Relaxed crystal structures

MnAlSi (P4/mmm), relaxed in r2SCAN:
{"group": "P4/mmm", "cell": {"a": 3.029, "c": 7.784}, "sites": [["Mn", "1a", 0, 0, 0], ["Mn", "1d", 0.5, 0.5, 0.5], ["Al", "2h", 0.5, 0.5, 0.1586], ["Si", "2g", 0, 0, 0.339]]}

MnAlSi (Fdd2), relaxed in r2SCAN:
{"group": "Fdd2", "cell": {"a": 4.51, "b": 8.488, "c": 7.748}, "sites": [["Mn", "8a", 0, 0, 0], ["Al", "8a", 0, 0, 0.3345], ["Si", "8a", 0, 0, 0.6768]]}

MnBeSi (Cmcm), no spin, relaxed in r2SCAN:
{"group": "Cmcm", "cell": {"a": 2.803, "b": 13.265, "c": 3.197}, "sites": [["Mn", "4c", 0, 0.1145, 0.25], ["Be", "4c", 0, 0.4599, 0.25], ["Si", "4c", 0, 0.2987, 0.25]]}

MnAlSi (Cmcm), no spin, relaxed in r2SCAN:
{"group": "Cmcm", "cell": {"a": 2.715, "b": 14.46, "c": 3.778}, "sites": [["Mn", "4c", 0, 0.1008, 0.25], ["Si", "4c", 0, 0.4544, 0.25], ["Al", "4c", 0, 0.2913, 0.25]]}

MnAlSi (I4mm), relaxed in r2SCAN:
{"group": "I4mm", "cell": {"a": 3.01, "c": 55.591}, "sites": [["Mn", "2a", 0, 0, 0], ["Mn", "2a", 0, 0, 0.5649], ["Mn", "2a", 0, 0, 0.1436], ["Mn", "2a", 0, 0, 0.7077], ["Mn", "2a", 0, 0, 0.2865], ["Mn", "2a", 0, 0, 0.8506], ["Mn", "2a", 0, 0, 0.429], ["Al", "2a", 0, 0, 0.0902], ["Al", "2a", 0, 0, 0.6189], ["Al", "2a", 0, 0, 0.233], ["Al", "2a", 0, 0, 0.7618], ["Al", "2a", 0, 0, 0.3759], ["Al", "2a", 0, 0, 0.9048], ["Al", "2a", 0, 0, 0.9514], ["Si", "2a", 0, 0, 0.5211], ["Si", "2a", 0, 0, 0.0451], ["Si", "2a", 0, 0, 0.6638], ["Si", "2a", 0, 0, 0.188], ["Si", "2a", 0, 0, 0.8066], ["Si", "2a", 0, 0, 0.3309], ["Si", "2a", 0, 0, 0.4771]]}
